Relaxed structures: F-43m CuCl(110) on Ia-3 In2O3(110)

4 cells of CuCl(110) on 1 of In2O3(110), with [1-1-1] along [1-1-1]; the film is strained by −4.8% and −4.8% in the plane and +5.9% along its normal. The learned potential PET-MAD placed the film on the substrate, for up to three pairs of terminations. DFT then relaxed up to 6 Å on each side of the interface, with the rest of the substrate held and the rest of the film rigid, and the same atoms of each slab alone.

The interface (48 Cl, 48 Cu, 48 In and 72 O atoms), relaxed in r2SCAN+rVV10:
216
Lattice="8.7904 0 0 -2.9301 8.2877 0 0 0 57.6" pbc="T T F"
O 5.238 4.043 6.718
O 7.971 2.082 6.777
O 3.271 1.745 6.949
O 2.665 6.654 6.948
In 1.256 2.319 7.017
In -1.455 4.167 7.138
In 1.458 8.286 7.131
O 0.714 4.318 7.23
In 4.649 6.015 7.308
O -2.014 6.248 7.251
In 4.574 2.972 8.459
O 0.418 7.234 8.645
O 5.415 0.959 8.703
O 0.979 1.196 8.74
In 1.666 5.467 8.72
In 7.533 1.316 8.794
O 3.728 4.884 8.949
O 4.901 7.501 8.943
O 6.699 3.355 9.025
In -1.678 7.342 9.041
O 0.862 4.142 10.24
O 3.621 2.295 10.3
In 4.191 0.141 10.377
O 6.532 5.861 10.544
In 1.471 2.06 10.638
In 4.378 6.213 10.603
O 2.234 6.554 10.639
O 8.112 1.843 10.872
In -1.255 3.996 10.853
O -0.832 8.263 10.924
In 1.661 5.041 12.145
O 5.007 0.755 12.226
O 5.007 7.531 12.222
O 3.887 4.938 12.286
In 4.199 2.83 12.385
In -1.662 6.974 12.385
O 1.973 2.9 12.545
O 6.29 3.239 12.485
O -0.429 5.159 12.549
In 7.129 1.175 12.626
O 1.973 6.181 13.92
In 4.199 6.355 13.939
O -0.69 8.175 13.856
O -0.429 2.224 14.116
In 4.395 0 14.18
In -1.465 4.144 14.18
O 6.29 6.064 14.243
In 1.661 1.933 14.42
O 3.887 2.107 14.439
O 6.55 0.113 14.503
In -1.269 7.113 15.733
O 6.29 3.129 15.811
O 3.887 5.387 15.814
O -0.429 5.049 15.874
In 7.522 1.314 15.974
In 1.661 5.458 15.974
O 0.853 0.757 16.138
O 1.973 3.35 16.074
O 0.853 7.533 16.134
In 4.199 3.247 16.215
O 3.783 8.286 17.445
In 7.129 4.283 17.528
O -2.24 6.439 17.509
O 3.62 1.735 17.705
In 1.465 2.072 17.768
O -0.69 2.408 17.832
In 4.395 6.216 17.768
O 2.24 5.992 18.028
In 1.661 8.149 18.009
O 5.007 4.146 18.092
In 7.522 0.897 19.322
O 2.077 3.387 19.399
O -0.853 4.899 19.403
O 0.957 0.794 19.463
In 4.199 2.83 19.563
In -1.662 6.974 19.563
O 5.431 1.015 19.726
O 4.903 7.044 19.723
O 0.429 7.383 19.663
In 1.269 5.319 19.803
O 5.17 4.031 21.034
O 7.833 2.037 21.098
In 1.269 2.211 21.116
O 2.501 6.368 21.293
In 4.395 0 21.357
O 3.36 1.92 21.421
In -1.465 4.144 21.357
In 4.592 6.077 21.598
O -1.973 6.25 21.617
O 0.69 4.257 21.68
In 4.595 2.968 22.9
O 0.973 1.229 22.985
O 0.418 7.28 22.992
O 5.435 0.903 23.053
In 7.526 1.311 23.124
In 1.657 5.463 23.148
O 6.726 3.386 23.294
O 3.768 4.899 23.287
O 4.896 7.494 23.255
In -1.667 7.393 23.385
O 3.606 2.244 24.649
O 0.856 4.132 24.635
In 4.181 0.139 24.711
O 6.529 5.898 24.864
In 4.364 6.23 24.925
In 1.476 2.052 24.952
O 2.205 6.585 25.011
In -1.252 4.015 25.149
O 8.148 1.775 25.161
O -0.86 8.271 25.331
O 3.793 4.885 26.412
In 1.664 5.016 26.502
O 6.301 3.153 26.607
O 4.969 0.785 26.67
In 4.215 2.866 26.667
In -1.701 6.934 26.718
O 4.972 7.488 26.722
In 7.06 1.145 26.848
O 2.043 2.861 26.92
O -0.434 5.201 26.908
Cu 4.776 5.989 28
Cu 3.914 0.05 28.06
Cu 0.864 2.273 28.222
Cu 6.944 4.543 28.159
Cl 2.155 6.27 28.721
Cl -1.037 8.161 28.841
Cl 7.758 1.896 29.152
Cl 4.962 4.081 29.186
Cl 4.838 0.839 30.485
Cl 1.97 3.038 30.561
Cl -0.814 5.085 30.577
Cl 4.894 7.158 30.567
Cu 1.498 5.313 30.67
Cu 4.063 2.74 31.424
Cu 6.873 0.722 31.549
Cu -1.897 6.826 31.517
Cu 4.529 0.266 32.626
Cu 1.623 2.273 32.615
Cu -1.516 4.465 32.6
Cu 4.364 6.581 32.639
Cl 2.016 6.168 32.737
Cl 7.968 2.151 32.846
Cl 4.967 4.192 32.838
Cl -0.826 8.28 32.822
Cl 4.943 0.974 34.741
Cu 7.244 1.12 34.743
Cl 2.013 3.045 34.741
Cu 4.314 3.192 34.743
Cl -0.917 5.117 34.741
Cu 1.384 5.264 34.743
Cl 4.943 7.189 34.741
Cu -1.546 7.336 34.743
Cu 4.314 0.084 36.738
Cl 7.873 2.01 36.737
Cu 1.384 2.156 36.738
Cl 4.943 4.081 36.737
Cu 7.244 4.228 36.738
Cl 2.013 6.153 36.737
Cu 4.314 6.3 36.738
Cl -0.917 8.225 36.737
Cl 4.943 0.974 38.733
Cu 7.244 1.12 38.734
Cl 2.013 3.045 38.733
Cu 4.314 3.192 38.734
Cl -0.917 5.117 38.733
Cu 1.384 5.264 38.734
Cl 4.943 7.189 38.733
Cu -1.546 7.336 38.734
Cu 4.314 0.084 40.73
Cl 7.873 2.01 40.729
Cu 1.384 2.156 40.73
Cl 4.943 4.081 40.729
Cu 7.244 4.228 40.73
Cl 2.013 6.153 40.729
Cu 4.314 6.3 40.73
Cl -0.917 8.225 40.729
Cl 4.943 0.974 42.725
Cu 7.244 1.12 42.726
Cl 2.013 3.045 42.725
Cu 4.314 3.192 42.726
Cl -0.917 5.117 42.725
Cu 1.384 5.264 42.726
Cl 4.943 7.189 42.725
Cu -1.546 7.336 42.726
Cu 4.314 0.084 44.722
Cl 7.873 2.01 44.72
Cu 1.384 2.156 44.722
Cl 4.943 4.081 44.72
Cu 7.244 4.228 44.722
Cl 2.013 6.153 44.72
Cu 4.314 6.3 44.722
Cl -0.917 8.225 44.72
Cl 5.081 1.174 46.523
Cl 2.151 3.246 46.523
Cl -0.779 5.318 46.523
Cl 5.081 7.39 46.523
Cu 7.253 1.129 47.22
Cu 4.323 3.201 47.22
Cu 1.393 5.273 47.22
Cu -1.537 7.345 47.22
Cl 2.343 0.455 48.629
Cl -0.587 2.527 48.629
Cl 5.273 4.599 48.629
Cl 2.343 6.671 48.629
Cu 4.767 0.788 48.746
Cu 1.836 2.86 48.746
Cu -1.094 4.932 48.746
Cu 4.767 7.004 48.746
Cu 7.116 0.99 49.829
Cu 4.186 3.062 49.829
Cu 1.256 5.134 49.829
Cu -1.674 7.206 49.829
Cl 5.142 1.307 50.9
Cl 2.212 3.379 50.9
Cl -0.718 5.451 50.9
Cl 5.142 7.523 50.9

The strained slab of F-43m CuCl(110) alone (48 Cl and 48 Cu atoms), relaxed in r2SCAN+rVV10:
96
Lattice="8.7904 0 0 -2.9301 8.2877 0 0 0 35.84" pbc="T T F"
Cl 2.232 0.282 6.749
Cl -0.698 2.354 6.749
Cl 5.162 4.426 6.749
Cl 2.232 6.498 6.749
Cu 1.275 2.038 7.843
Cu 7.135 4.11 7.843
Cu 4.205 6.182 7.843
Cu 1.275 8.254 7.843
Cu 7.746 1.867 8.918
Cu 4.815 3.939 8.918
Cu 1.885 6.011 8.918
Cu -1.045 8.083 8.918
Cl 5.299 1.51 9.01
Cl 2.369 3.582 9.009
Cl -0.562 5.654 9.009
Cl 5.299 7.726 9.009
Cu 4.355 0.136 10.47
Cu 1.425 2.208 10.47
Cu -1.505 4.279 10.47
Cu 4.355 6.351 10.47
Cl 2.152 0.136 11.132
Cl -0.778 2.208 11.132
Cl 5.082 4.28 11.132
Cl 2.152 6.352 11.132
Cl 4.945 0.976 12.935
Cu 7.246 1.123 12.937
Cl 2.015 3.048 12.935
Cu 4.316 3.195 12.937
Cl -0.915 5.12 12.935
Cu 1.385 5.266 12.937
Cl 4.945 7.192 12.935
Cu -1.545 7.338 12.937
Cu 4.316 0.087 14.933
Cl 7.875 2.012 14.931
Cu 1.385 2.159 14.933
Cl 4.945 4.084 14.931
Cu 7.246 4.231 14.933
Cl 2.015 6.156 14.931
Cu 4.316 6.303 14.933
Cl -0.915 8.228 14.931
Cl 4.945 0.976 16.927
Cu 7.246 1.123 16.928
Cl 2.015 3.048 16.927
Cu 4.316 3.195 16.928
Cl -0.915 5.12 16.927
Cu 1.385 5.266 16.928
Cl 4.945 7.192 16.927
Cu -1.545 7.338 16.928
Cu 4.316 0.087 18.924
Cl 7.875 2.012 18.923
Cu 1.385 2.159 18.924
Cl 4.945 4.084 18.923
Cu 7.246 4.231 18.924
Cl 2.015 6.156 18.923
Cu 4.316 6.303 18.924
Cl -0.915 8.228 18.923
Cl 4.945 0.976 20.919
Cu 7.246 1.123 20.92
Cl 2.015 3.048 20.919
Cu 4.316 3.195 20.92
Cl -0.915 5.12 20.919
Cu 1.385 5.266 20.92
Cl 4.945 7.192 20.919
Cu -1.545 7.338 20.92
Cu 4.316 0.087 22.916
Cl 7.875 2.012 22.914
Cu 1.385 2.159 22.916
Cl 4.945 4.084 22.914
Cu 7.246 4.231 22.916
Cl 2.015 6.156 22.914
Cu 4.316 6.303 22.916
Cl -0.915 8.228 22.914
Cl 5.083 1.177 24.718
Cl 2.153 3.249 24.718
Cl -0.777 5.321 24.718
Cl 5.083 7.393 24.718
Cu 7.255 1.131 25.414
Cu 4.325 3.203 25.414
Cu 1.395 5.275 25.414
Cu -1.536 7.347 25.414
Cl 2.345 0.458 26.823
Cl -0.586 2.53 26.823
Cl 5.275 4.602 26.823
Cl 2.345 6.673 26.823
Cu 4.768 0.79 26.94
Cu 1.838 2.862 26.94
Cu -1.092 4.934 26.94
Cu 4.768 7.006 26.94
Cu 7.118 0.993 28.023
Cu 4.188 3.064 28.023
Cu 1.258 5.136 28.023
Cu -1.673 7.208 28.023
Cl 5.143 1.309 29.094
Cl 2.213 3.381 29.094
Cl -0.717 5.453 29.094
Cl 5.144 7.525 29.094

The interface (48 Cl, 48 Cu, 48 In and 72 O atoms), relaxed in r2SCAN+rVV10:
216
Lattice="8.7904 0 0 -2.9301 8.2877 0 0 0 57.6" pbc="T T F"
O 0.902 1.306 6.702
O 0.32 7.02 6.694
O 5.418 1.057 6.802
In 4.798 3.086 6.918
O 6.845 3.385 6.948
O 3.664 4.838 6.872
In 7.545 1.299 7.002
In 1.691 5.518 6.968
O 5 7.516 6.992
In -1.684 7.495 7.14
In 4.213 0.156 8.319
O 0.865 4.147 8.283
O 3.604 2.319 8.439
In 1.469 2.082 8.617
O 6.551 5.867 8.57
In 4.423 6.233 8.558
O 2.29 6.598 8.714
In -1.246 4.022 8.866
O 2.134 0.012 8.969
O -0.659 1.901 9
In 1.678 5.042 10.203
O 5.002 0.757 10.258
O 3.889 4.952 10.278
O 5.015 7.529 10.263
In -1.663 6.976 10.428
In 4.196 2.835 10.466
O 6.278 3.258 10.53
O 1.969 2.919 10.593
O -0.416 5.165 10.579
In 7.112 1.171 10.69
O -0.69 8.175 11.893
O 1.973 6.181 11.956
In 4.199 6.355 11.975
In 4.395 0 12.216
O -0.429 2.224 12.152
In -1.465 4.144 12.216
O 6.29 6.064 12.28
O 6.55 0.113 12.539
In 1.661 1.933 12.456
O 3.887 2.107 12.475
O 6.29 3.129 13.847
In -1.269 7.113 13.77
O -0.429 5.049 13.91
O 3.887 5.387 13.85
In 7.522 1.314 14.01
In 1.661 5.458 14.01
O 1.973 3.35 14.11
O 0.853 0.757 14.174
O 0.853 7.533 14.17
In 4.199 3.247 14.251
O -2.24 6.439 15.545
O 3.783 8.286 15.481
In 7.129 4.283 15.564
O 3.62 1.735 15.741
In 1.465 2.072 15.804
In 4.395 6.216 15.804
O -0.69 2.408 15.868
In 1.661 8.149 16.045
O 5.007 4.146 16.128
O 2.24 5.992 16.064
In 7.522 0.897 17.358
O 2.077 3.387 17.435
O -0.853 4.899 17.439
O 0.957 0.794 17.499
In 4.199 2.83 17.599
In -1.662 6.974 17.599
O 0.429 7.383 17.698
O 5.431 1.015 17.762
In 1.269 5.319 17.839
O 4.903 7.044 17.759
O 7.833 2.037 19.134
O 5.17 4.031 19.07
In 1.269 2.211 19.152
O 2.501 6.368 19.329
In 4.395 0 19.393
In -1.465 4.144 19.393
O 3.36 1.92 19.457
In 4.592 6.077 19.634
O 0.69 4.257 19.716
O -1.973 6.25 19.653
In 4.592 2.969 20.947
O 0.957 1.243 21.028
O 0.429 7.272 21.024
O 5.431 0.905 21.088
In 7.522 1.314 21.187
In 1.661 5.458 21.187
O 6.713 3.389 21.347
O 4.903 7.494 21.287
O 3.783 4.901 21.351
In -1.661 7.391 21.428
In 4.192 0.139 22.73
O 3.606 2.287 22.701
O 0.842 4.156 22.67
O 6.557 5.88 22.932
In 1.458 2.072 22.958
In 4.401 6.215 22.971
O 2.252 6.564 23.014
O 8.095 1.849 23.245
In -1.268 4.002 23.211
O 2.068 0 23.315
In 1.661 5.068 24.521
O 4.992 0.775 24.606
O 3.903 4.922 24.639
O 5.01 7.53 24.626
In 4.189 2.825 24.751
In -1.674 6.966 24.801
O 1.994 2.92 24.889
O 6.273 3.222 24.859
In 7.123 1.172 25.036
O -0.448 5.157 24.97
O 2.012 6.247 26.19
In 4.124 6.371 26.284
O -0.76 8.167 26.277
O -0.397 2.295 26.451
In 7.283 4.119 26.505
In 1.407 8.219 26.511
In 1.652 1.875 26.66
O 6.209 5.953 26.665
O 3.808 2.078 26.847
O 6.494 0.124 26.897
Cu -2.076 7.344 27.962
Cu 7.812 0.749 28.089
Cu 5.046 2.762 28.051
Cl 3.792 5.045 28.616
Cl 0.708 7.489 28.927
Cl 6.869 3.465 28.965
Cl 0.975 1.231 29.053
Cu 4.597 6.887 29.586
Cu 2.037 5.886 29.679
Cl -2.051 6.57 30.534
Cl 6.802 0.386 30.703
Cl 3.99 2.237 30.702
Cl 0.808 4.326 30.832
Cu 1.643 8.211 30.883
Cu -1.496 4.613 31.343
Cu 1.996 2.567 31.633
Cu -1.316 6.962 32.618
Cu 7.491 0.994 32.73
Cu 4.199 3.306 32.711
Cu 1.955 4.955 32.726
Cl 4.103 5.58 32.654
Cl 0.985 7.29 32.838
Cl 0.988 1.027 32.88
Cl 6.702 3.184 32.891
Cu 4.556 0.035 34.763
Cl 6.857 0.181 34.761
Cu 1.626 2.106 34.763
Cl 3.927 2.253 34.761
Cu -1.304 4.178 34.763
Cl 0.997 4.324 34.761
Cu 4.556 6.25 34.763
Cl -1.933 6.396 34.761
Cu 7.486 1.071 36.758
Cl 0.997 1.217 36.757
Cu 4.556 3.142 36.758
Cl 6.857 3.289 36.757
Cu 1.626 5.214 36.758
Cl 3.927 5.361 36.757
Cu -1.304 7.286 36.758
Cl 0.997 7.432 36.757
Cu 4.556 0.035 38.754
Cl 6.857 0.181 38.753
Cu 1.626 2.106 38.754
Cl 3.927 2.253 38.753
Cu -1.304 4.178 38.754
Cl 0.997 4.324 38.753
Cu 4.556 6.25 38.754
Cl -1.933 6.396 38.753
Cl 0.997 1.217 40.749
Cl 6.857 3.289 40.749
Cl 3.927 5.361 40.749
Cl 0.997 7.432 40.749
Cu 7.486 1.071 40.75
Cu 4.556 3.142 40.75
Cu 1.626 5.214 40.75
Cu -1.304 7.286 40.75
Cu 4.556 0.035 42.746
Cl 6.857 0.181 42.745
Cu 1.626 2.106 42.746
Cl 3.927 2.253 42.745
Cu -1.304 4.178 42.746
Cl 0.997 4.324 42.745
Cu 4.556 6.25 42.746
Cl -1.933 6.396 42.745
Cu 7.486 1.071 44.742
Cl 0.997 1.217 44.74
Cu 4.556 3.142 44.742
Cl 6.857 3.289 44.74
Cu 1.626 5.214 44.742
Cl 3.927 5.361 44.74
Cu -1.304 7.286 44.742
Cl 0.997 7.432 44.74
Cl 3.784 2.055 46.544
Cl 0.854 4.127 46.544
Cl -2.076 6.199 46.544
Cl 3.784 8.271 46.544
Cu 4.551 0.023 47.24
Cu 1.621 2.095 47.24
Cu -1.31 4.167 47.24
Cu 4.551 6.239 47.24
Cl 0.619 0.733 48.649
Cl 6.479 2.805 48.649
Cl 3.549 4.877 48.649
Cl 0.619 6.949 48.649
Cu 6.974 0.409 48.766
Cu 4.043 2.481 48.766
Cu 1.113 4.553 48.766
Cu -1.817 6.625 48.766
Cu 4.636 0.198 49.849
Cu 1.706 2.27 49.849
Cu -1.224 4.342 49.849
Cu 4.636 6.414 49.849
Cl 3.679 1.954 50.92
Cl 0.749 4.026 50.92
Cl 6.609 6.098 50.92
Cl 3.679 8.17 50.92
